Relaxed surfaces of AgZnInTe3 (Cm)

Miller indices refer to the conventional cell with roughly a = 15.1 Å, b = 4.5 Å, c = 6.5 Å, beta = 115.3°. A slab's termination, or an adsorbate's site, needn't be the most stable one. Unless it was free, the lattice is the bulk crystal's, which may come from another functional.

A (51-2) slab (5 Ag, 5 In, 15 Te and 5 Zn atoms), relaxed in r2SCAN+rVV10 with the first 6 atoms held:
30
Lattice="7.7411 0 0 -0.0317 10.9521 0 0 0 23.5449" pbc="T T F"
In 1.277 3.727 11.735
Te 3.848 8.323 11.681
Zn 3.944 0.03 11.768
Te 1.419 0.896 11.81
Ag 6.436 7.328 11.812
Te 6.393 4.575 11.864
Te 6.536 4.472 6.938
Te 1.206 1.045 7.147
Te 3.69 8.027 7.184
Zn 0.964 3.508 7.913
In 6.095 6.967 7.926
Ag 3.44 10.632 7.922
In 7.71 0.152 9.443
Ag 5.378 3.815 9.385
Te 2.649 4.692 9.485
Zn 2.648 7.368 9.493
Te 5.097 1.015 9.631
Te 0.131 8.253 9.614
Te 5.263 0.971 13.897
In 2.495 7.278 13.94
Te 2.7 4.472 14.031
Te 7.716 8.416 14.049
Zn 5.294 3.655 14.085
Ag 0.318 0.322 14.368
Zn 6.219 6.911 15.462
Ag 0.81 3.286 15.665
In 3.435 10.805 15.676
Te 3.934 8.09 16.234
Te 6.212 4.528 16.331
Te 1.31 0.901 16.873

A (112) slab (5 Ag, 5 In, 15 Te and 5 Zn atoms), relaxed in r2SCAN+rVV10 with the first 6 atoms held:
30
Lattice="7.7483 0 0 0.046 10.952 0 0 0 23.5303" pbc="T T F"
Te 2.514 0.859 11.728
Ag 2.596 3.611 11.746
In 5.256 7.312 11.7
Te 0.144 8.256 11.677
Zn 0.116 10.915 11.782
Te 5.246 4.479 11.854
Te 2.727 1.067 6.892
Te 5.26 4.354 7.103
Te 0.325 8.101 7.172
Zn 2.979 3.428 7.875
Ag 5.694 6.954 7.878
In 0.625 10.711 7.928
Ag 3.633 0.021 9.313
In 6.533 3.661 9.448
Te 1.403 4.664 9.486
Zn 1.365 7.339 9.454
Te 3.853 8.184 9.469
Te 6.419 0.818 9.652
Te 6.573 0.899 13.9
Te 1.166 4.742 13.877
In 3.987 10.861 13.943
Zn 6.594 3.548 14.017
Te 3.875 8.034 14.071
Ag 0.913 7.627 14.3
In 2.939 3.358 15.382
Ag 0.427 10.376 15.628
Zn 5.736 7.064 15.658
Te 5.347 4.475 16.153
Te 2.732 0.771 16.317
Te 7.73 8.012 16.83

A (010) slab (5 Ag, 5 In, 15 Te and 5 Zn atoms), relaxed in r2SCAN+rVV10:
30
Lattice="6.3548 0 0 -0.0175 13.4032 0 0 0 23.3199" pbc="T T F"
Te 4.862 6.59 6.789
Te 4.701 2.422 7.035
Te 4.515 11.191 7.106
Ag 5.877 0.075 7.813
Zn 5.978 4.496 7.837
In 5.864 8.922 7.77
Ag 3.487 6.756 9.197
In 3.201 2.292 9.362
Te 1.755 9.026 9.431
Zn 3.264 11.316 9.397
Te 1.675 13.373 9.432
Te 1.598 4.635 9.491
Ag 0.047 0.047 11.66
Te 4.894 2.407 11.66
Zn 0.086 4.598 11.66
Te 4.817 6.675 11.66
In 0.017 8.973 11.66
Te 4.68 11.223 11.66
Te 1.598 4.635 13.829
Te 1.755 9.026 13.889
Zn 3.264 11.316 13.923
Te 1.675 13.373 13.888
In 3.201 2.292 13.958
Ag 3.487 6.756 14.123
Ag 5.877 0.075 15.507
Zn 5.978 4.496 15.483
In 5.864 8.922 15.55
Te 4.515 11.191 16.214
Te 4.701 2.422 16.285
Te 4.862 6.59 16.531

A (100) slab (2 Ag, 2 In, 6 Te and 2 Zn atoms), relaxed in r2SCAN+rVV10 with the first 4 atoms held:
12
Lattice="4.46 0 0 0 6.3548 0 0 0 25.7197" pbc="T T F"
Zn 2.23 3.137 11.818
Te 0 4.589 11.8
Te 2.23 1.576 13.902
Ag 0 6.317 13.972
Te 0 4.931 7.019
Ag 2.23 3.652 7.896
In 0 6.168 9.422
Te 2.23 1.576 9.692
In 2.23 3.024 16.222
Te 0 4.77 16.3
Zn 0 0.358 17.961
Te 2.23 1.536 18.66

A (51-1) slab (5 Ag, 5 In, 15 Te and 5 Zn atoms), relaxed in r2SCAN+rVV10 with the first 12 atoms held:
30
Lattice="7.7637 0 0 -1.2495 9.9069 0 0 0 26.586" pbc="T T F"
Ag 3.858 4.536 11.211
Te 0.055 8.169 11.365
In 5.104 8.719 11.978
Te 2.444 2.336 12.139
Zn -0.026 3.079 12.796
Te 3.898 6.516 13.124
Ag 1.296 7.225 13.68
Te 6.506 0.95 13.835
In 3.792 1.501 14.447
Te -0.118 5.025 14.608
Zn 5.176 5.767 15.265
Te 1.336 9.205 15.594
Te 6.563 7.605 7.491
Te 1.18 0.263 7.819
Te 2.836 5.379 8.663
Zn 4.184 7.534 8.664
Ag 7.141 1.596 9.267
In 0.278 6.079 9.504
Te 3.692 9.8 9.772
Zn 2.315 0.382 10.274
Te 6.576 3.91 10.532
Te 3.792 3.694 16.186
Ag 7.713 0.169 16.267
In 1.065 4.134 17.04
Te 5.25 7.647 17.097
Zn 2.694 7.735 17.206
Ag 5.72 2.948 17.85
Te 0.285 1.877 18.404
Te 1.346 6.242 18.818
In 6.045 5.572 19.166

A (11-2) slab (5 Ag, 5 In, 15 Te and 5 Zn atoms), relaxed in r2SCAN+rVV10 with the first 10 atoms held:
30
Lattice="7.7483 0 0 -2.5679 9.6495 0 0 0 26.3366" pbc="T T F"
In -1.209 8.961 11.371
Te 5.245 6.441 11.515
Te 1.229 4.475 12.287
Ag 2.595 6.866 12.281
Te 5.279 2.415 13.026
Zn -1.215 4.759 13.139
In 2.642 2.745 13.911
Te 1.348 0.226 14.056
Ag 6.447 0.65 14.821
Te 2.513 7.909 14.828
Te 3.743 6.927 7.042
Te 0.072 5.19 7.767
Ag 4.626 9.027 8.288
Zn 1.641 7.015 8.539
Te 4.02 2.9 8.727
In 5.273 5.368 8.817
Ag 1.558 3.757 9.578
Te 0.066 1.295 9.94
Zn 5.231 1.485 10.476
Te 1.459 8.697 10.545
Te -1.305 5.932 15.513
Zn 0.076 8.196 15.645
In 3.84 6.196 16.547
Ag -0.028 3.891 16.641
Te 2.649 3.581 16.654
Zn 3.795 1.43 17.531
Te 6.319 1.812 17.631
Te 0.094 8.918 18.239
In 5.089 9.18 18.245
Te 3.83 6.987 19.2

A (111) slab (5 Ag, 5 In, 15 Te and 5 Zn atoms), relaxed in r2SCAN+rVV10 with the first 13 atoms held:
30
Lattice="7.7483 0 0 1.3296 7.649 0 0 0 29.545" pbc="T T F"
Ag 5.209 5.659 11.437
Te 7.859 6.458 11.795
In 6.54 1.562 12.477
Te 1.428 2.472 12.731
Zn 1.399 4.984 13.61
Te 3.843 5.857 13.82
Ag 2.596 0.834 14.642
Te 5.246 1.633 15
In 5.256 4.386 15.681
Te 7.892 5.296 15.935
Zn 6.534 0.159 16.814
Te 1.23 1.031 17.025
Ag 1.312 3.658 17.847
Te 7.888 7.602 7.109
Te 1.576 3.54 8.269
Zn 5.765 7.539 8.328
Ag 6.926 2.244 8.627
In 1.277 6.098 9.221
Te 3.794 7.395 9.8
Zn 2.56 2.397 10.378
Te 5.135 3.006 10.54
Te 3.973 4.405 18.164
In 3.925 7.127 18.899
Te 5.235 0.475 19.068
Zn 5.186 2.926 20.105
Te 7.606 3.935 20.234
Ag 8.3 6.565 20.475
In 1.749 2.314 21.359
Te 2.95 7.195 21.52
Te 3.993 3.442 22.306

A (601) slab (12 Ag, 12 In, 36 Te and 12 Zn atoms), relaxed in r2SCAN+rVV10 with the first 28 atoms held:
72
Lattice="8.9199 0 0 2.23 23.238 0 0 0 25.396" pbc="T T F"
Te 4.46 1.149 10.726
Te 8.92 1.149 10.726
In 4.46 9.464 10.865
In 8.92 9.464 10.865
Te 2.23 11.118 11.445
Te 6.69 11.118 11.445
Ag 2.23 19.33 11.472
Ag 6.69 19.33 11.472
Te 4.46 20.895 11.87
Te 8.92 20.895 11.87
Zn 2.23 5.838 12.158
Zn 6.69 5.838 12.158
Te 4.46 7.234 12.559
Te 8.92 7.234 12.559
In 4.46 15.548 12.698
In 8.92 15.548 12.698
Ag 4.46 2.177 13.304
Ag 8.92 2.177 13.304
Te 2.23 17.203 13.278
Te 6.69 17.203 13.278
Te 2.23 3.742 13.703
Te 6.69 3.742 13.703
Zn 2.23 11.923 13.991
Zn 6.69 11.923 13.991
Te 4.46 13.318 14.392
Te 8.92 13.318 14.392
In 4.46 21.633 14.531
In 8.92 21.633 14.531
Te 4.648 22.32 7.712
Te 8.729 22.317 7.713
In 2.229 21.198 8.013
Te 4.46 9.049 8.148
In 8.931 2.693 8.194
Te 8.919 8.925 8.176
Ag 2.3 7.476 8.636
Ag 6.617 7.474 8.638
Te 6.691 18.936 8.672
Te 2.232 18.461 8.753
Zn 4.672 17.525 9.245
Zn 8.713 17.527 9.243
Te 2.012 4.936 9.608
Te 6.916 4.935 9.61
In 4.464 3.746 9.853
Te 4.467 15.025 9.945
Te 8.916 15.026 9.945
Zn 4.401 22.985 10.209
Zn 8.979 22.984 10.208
Ag 2.231 13.53 10.259
Ag 6.692 13.528 10.271
Te 4.46 0.052 15.059
Te 8.92 0.055 15.065
Ag 4.524 8.489 15.121
Ag 8.856 8.482 15.103
Te 2.225 9.965 15.674
Te 6.694 10.046 15.737
Zn 2.23 18.098 15.841
Zn 6.692 18.049 15.898
In 2.234 4.843 16.289
In 6.682 4.849 16.288
Te 4.46 19.488 16.299
Te 8.923 19.489 16.299
Ag 4.515 15.06 16.547
Ag 8.881 15.055 16.547
Te 4.456 6.371 17.012
Te 8.92 6.362 16.998
Zn 4.459 1.635 17.106
Zn 8.919 1.632 17.109
In 2.236 12.923 17.134
Te 2.236 16.16 17.627
Te 6.699 16.172 17.678
Te 2.23 2.558 18.055
Te 6.689 2.562 18.052

A (601) slab (12 Ag, 12 In, 36 Te and 12 Zn atoms), relaxed in r2SCAN+rVV10 with the first 28 atoms held:
72
Lattice="8.9199 0 0 2.23 23.238 0 0 0 25.396" pbc="T T F"
Te 4.46 1.149 10.726
Te 8.92 1.149 10.726
In 4.46 9.464 10.865
In 8.92 9.464 10.865
Te 2.23 11.118 11.445
Te 6.69 11.118 11.445
Ag 2.23 19.33 11.472
Ag 6.69 19.33 11.472
Te 4.46 20.895 11.87
Te 8.92 20.895 11.87
Zn 2.23 5.838 12.158
Zn 6.69 5.838 12.158
Te 4.46 7.234 12.559
Te 8.92 7.234 12.559
In 4.46 15.548 12.698
In 8.92 15.548 12.698
Ag 4.46 2.177 13.304
Ag 8.92 2.177 13.304
Te 2.23 17.203 13.278
Te 6.69 17.203 13.278
Te 2.23 3.742 13.703
Te 6.69 3.742 13.703
Zn 2.23 11.923 13.991
Zn 6.69 11.923 13.991
Te 4.46 13.318 14.392
Te 8.92 13.318 14.392
In 4.46 21.633 14.531
In 8.92 21.633 14.531
Te 4.66 22.284 7.725
Te 8.72 22.285 7.725
In 2.229 21.187 8.027
In 8.919 2.702 8.182
Te 8.92 8.913 8.18
Te 4.46 9.049 8.151
Ag 2.306 7.468 8.64
Ag 6.614 7.467 8.64
Te 6.69 18.928 8.672
Te 2.229 18.45 8.754
Zn 4.667 17.525 9.251
Zn 8.712 17.525 9.252
Te 2.009 4.931 9.612
Te 6.911 4.931 9.612
In 4.46 3.745 9.844
Te 4.466 15.024 9.945
Te 8.914 15.024 9.945
Zn 4.403 22.989 10.213
Zn 8.977 22.989 10.213
Ag 2.23 13.529 10.258
Ag 6.689 13.528 10.273
Te 4.46 0.052 15.058
Te 8.92 0.053 15.067
Ag 4.541 8.486 15.118
Ag 8.833 8.485 15.102
Te 2.225 9.959 15.664
Te 6.69 10.075 15.774
Zn 2.23 18.118 15.848
Zn 6.69 18.056 15.898
In 6.683 4.848 16.284
In 2.232 4.85 16.281
Te 4.465 19.5 16.303
Te 8.915 19.5 16.303
Ag 4.485 15.075 16.531
Ag 8.897 15.074 16.531
Te 4.459 6.374 17.012
Te 8.917 6.369 16.999
Zn 4.458 1.641 17.099
Zn 8.919 1.637 17.104
In 2.234 12.912 17.221
Te 2.23 16.194 17.631
Te 6.691 16.163 17.659
Te 2.229 2.568 18.049
Te 6.688 2.565 18.05

A (401) slab (5 Ag, 5 In, 15 Te and 5 Zn atoms), relaxed in r2SCAN+rVV10 with the first 12 atoms held:
30
Lattice="4.46 0 0 2.23 17.2508 0 0 0 26.5397" pbc="T T F"
Te 4.46 3.521 11.239
Zn 2.23 15.446 11.387
Te 4.46 16.791 11.934
Ag 4.46 11.684 12.137
Te 2.23 13.198 12.7
In 2.23 7.794 12.955
Te 4.46 9.377 13.708
Zn 4.46 4.051 13.855
Te 2.23 5.396 14.402
Ag 2.23 0.289 14.606
Te 4.46 1.803 15.168
In 2.23 13.649 15.424
In 4.46 13.669 7.478
Te 2.23 1.963 7.665
Ag 4.46 0.41 7.955
Te 2.23 15.072 8.764
Te 4.46 11.281 9.349
Zn 2.23 10.008 9.586
Te 2.23 7.506 10.151
Ag 4.46 6.007 10.266
In 2.23 1.924 10.401
Te 4.46 15.242 16.11
Zn 4.46 9.952 16.381
Te 2.23 11.33 16.939
Ag 2.23 6.38 17.071
Te 4.46 7.817 17.816
In 4.46 2.618 17.858
Zn 4.46 16.593 18.317
Te 2.23 4.056 18.718
Te 4.46 0.155 19.361

A (001) slab (3 Ag, 3 In, 9 Te and 3 Zn atoms), relaxed in r2SCAN+rVV10 with the first 8 atoms held:
18
Lattice="4.46 0 0 2.23 7.4204 0 0 0 30.1906" pbc="T T F"
Ag 4.46 2.699 11.512
Te 2.23 3.455 12.939
Zn 2.23 6.008 13.455
Te 4.46 6.648 14.758
In 2.23 1.98 15.273
Te 4.46 2.661 16.888
Ag 4.46 5.428 17.251
Te 2.23 6.184 18.678
Te 2.23 0.634 7.114
Zn 2.23 2.837 8.286
Te 4.46 3.981 9.049
In 4.46 6.775 9.485
Te 2.23 7.349 11.175
Zn 4.46 1.314 19.132
Te 2.23 2.112 20.366
In 2.23 4.864 21.125
Ag 2.23 0.123 22.065
Te 4.46 5.058 22.888

A (71-1) slab (6 Ag, 6 In, 18 Te and 6 Zn atoms), relaxed in r2SCAN+rVV10 with the first 15 atoms held:
36
Lattice="7.7637 0 0 -3.8116 12.8353 0 0 0 25.8612" pbc="T T F"
Te 0.055 7.091 11.037
Te 1.194 11.238 11.012
Te 6.46 2.694 11.175
In 5.104 7.749 11.532
Zn -1.275 12.093 11.514
Ag 3.858 3.497 11.584
Te 2.444 1.516 12.918
Te -2.507 10.204 12.943
Te 3.898 5.807 13.081
Zn -0.026 2.371 13.42
In 2.542 10.862 13.438
Ag 1.296 6.61 13.49
Te 6.506 0.483 14.849
Te -0.118 4.63 14.824
Te 1.336 8.921 14.987
Te -0.116 8.29 7.17
Te -1.265 5.714 7.366
Ag -1.816 9.941 8.421
Zn 4.14 5.971 8.517
In 4.197 1.05 8.569
Te 2.728 3.886 8.945
Te 3.681 8.403 9.142
Te -2.254 12.515 9.094
Zn 1.059 8.942 9.534
In 0.103 4.63 9.708
Ag 6.739 0.265 9.889
Zn 5.224 5.715 15.394
In 3.676 1.142 15.469
Ag -1.339 9.891 15.53
Ag -3.076 12.224 16.197
Te 4.121 3.613 16.77
In 1.691 4.904 16.895
Te 5.39 7.743 16.945
Zn 2.886 7.997 16.88
Te -0.714 12.017 17.277
Te 1.291 6.893 18.599

A (710) slab (6 Ag, 6 In, 18 Te and 6 Zn atoms), relaxed in r2SCAN+rVV10 with the first 14 atoms held:
36
Lattice="6.3548 0 0 3.1687 16.9876 0 0 0 24.563" pbc="T T F"
Ag 3.148 4.702 10.325
Te 7.987 9.724 10.719
Zn 3.137 14.693 10.986
Te 4.762 2.625 11.141
In 6.236 7.644 11.526
Te 4.589 12.636 11.848
Ag 3.148 0.604 12.085
Te 1.632 5.626 12.478
Zn 3.137 10.594 12.745
Te 7.93 15.514 12.9
In 6.236 3.546 13.286
Te 4.589 8.538 13.608
Ag 6.317 13.493 13.844
Te 1.632 1.528 14.238
Te 4.744 1.136 7.177
Te 4.84 11.343 7.406
Te 1.73 3.607 8.153
Zn 6.346 5.227 8.691
In 6.793 16.216 8.668
Ag 3.621 9.519 8.865
Te 8.181 13.817 8.872
Zn 6.348 1.857 9.082
Te 4.626 6.898 9.377
In 6.322 11.798 9.571
Te 4.537 16.748 10.165
In 3.07 13.29 14.534
Zn 2.929 6.622 14.601
Te 7.786 11.147 14.722
In 9.392 16.56 15.212
Te 4.497 4.454 15.301
Ag 6.642 8.489 15.354
Zn 3.586 2.078 15.877
Te 4.87 14.595 16.106
Ag 6.514 5.747 16.415
Te 2.142 7.382 16.925
Te 4.555 0.245 17.264
